Relaxed crystal structures

Er5Ge3N (P63/mcm), relaxed in r2SCAN:
{"group": "P6_3/mcm", "cell": {"a": 8.302, "c": 6.278}, "sites": [["Er", "4d", "1/3", "2/3", 0], ["Er", "6g", 0.2217, 0, 0.25], ["Ge", "6g", 0.5966, 0, 0.25], ["N", "2b", 0, 0, 0]]}

Er3GeN2 (P63/mmc), relaxed in r2SCAN:
{"group": "P6_3/mmc", "cell": {"a": 3.44, "c": 19.696}, "sites": [["Er", "2a", 0, 0, 0], ["Er", "4f", "1/3", "2/3", 0.136], ["Ge", "2b", 0, 0, 0.25], ["N", "4f", "1/3", "2/3", 0.5724]]}

La6Ge3N2 (I4/mmm), relaxed in r2SCAN:
{"group": "I4/mmm", "cell": {"a": 4.896, "c": 25.029}, "sites": [["La", "4e", 0, 0, 0.3006], ["La", "8g", 0, 0.5, 0.0842], ["Ge", "2a", 0, 0, 0], ["Ge", "4e", 0, 0, 0.173], ["N", "4e", 0, 0, 0.3936]]}

MgGeN2 (Pna21), relaxed in r2SCAN:
{"group": "Pna2_1", "cell": {"a": 5.503, "b": 6.608, "c": 5.174}, "sites": [["Mg", "4a", 0.085, 0.1234, 0], ["Ge", "4a", 0.0738, 0.6259, 0.0076], ["N", "4a", 0.0604, 0.6072, 0.3677], ["N", "4a", 0.1001, 0.1433, 0.4052]]}

MgGeN2 (Pna21), relaxed in r2SCANh:
{"group": "Pna2_1", "cell": {"a": 5.484, "b": 6.59, "c": 5.155}, "sites": [["Mg", "4a", 0.0848, 0.1234, 0], ["Ge", "4a", 0.0736, 0.6258, 0.0079], ["N", "4a", 0.0597, 0.6063, 0.3672], ["N", "4a", 0.1008, 0.1443, 0.4065]]}

Ca7Ge3N2 (Cmmm), relaxed in r2SCAN:
{"group": "Cmmm", "cell": {"a": 4.724, "b": 23.514, "c": 4.793}, "sites": [["Ca", "2a", 0, 0, 0], ["Ca", "4i", 0, 0.2003, 0], ["Ca", "4i", 0, 0.4032, 0], ["Ca", "4j", 0, 0.0943, 0.5], ["Ge", "2c", 0.5, 0, 0.5], ["Ge", "4j", 0, 0.2857, 0.5], ["N", "4i", 0, 0.1042, 0]]}

Ca7Ge3N2 (I4/mmm), relaxed in r2SCAN:
{"group": "I4/mmm", "cell": {"a": 4.789, "c": 24.48}, "sites": [["Ca", "2a", 0, 0, 0], ["Ca", "8g", 0, 0.5, 0.0945], ["Ca", "4e", 0, 0, 0.1961], ["Ge", "2b", 0, 0, 0.5], ["Ge", "4e", 0, 0, 0.3218], ["N", "4e", 0, 0, 0.099]]}

Sc5Ge3N (P63/mcm), relaxed in r2SCAN:
{"group": "P6_3/mcm", "cell": {"a": 7.888, "c": 5.872}, "sites": [["Sc", "4d", "1/3", "2/3", 0], ["Sc", "6g", 0.2191, 0, 0.25], ["Ge", "6g", 0.5958, 0, 0.25], ["N", "2b", 0, 0, 0]]}
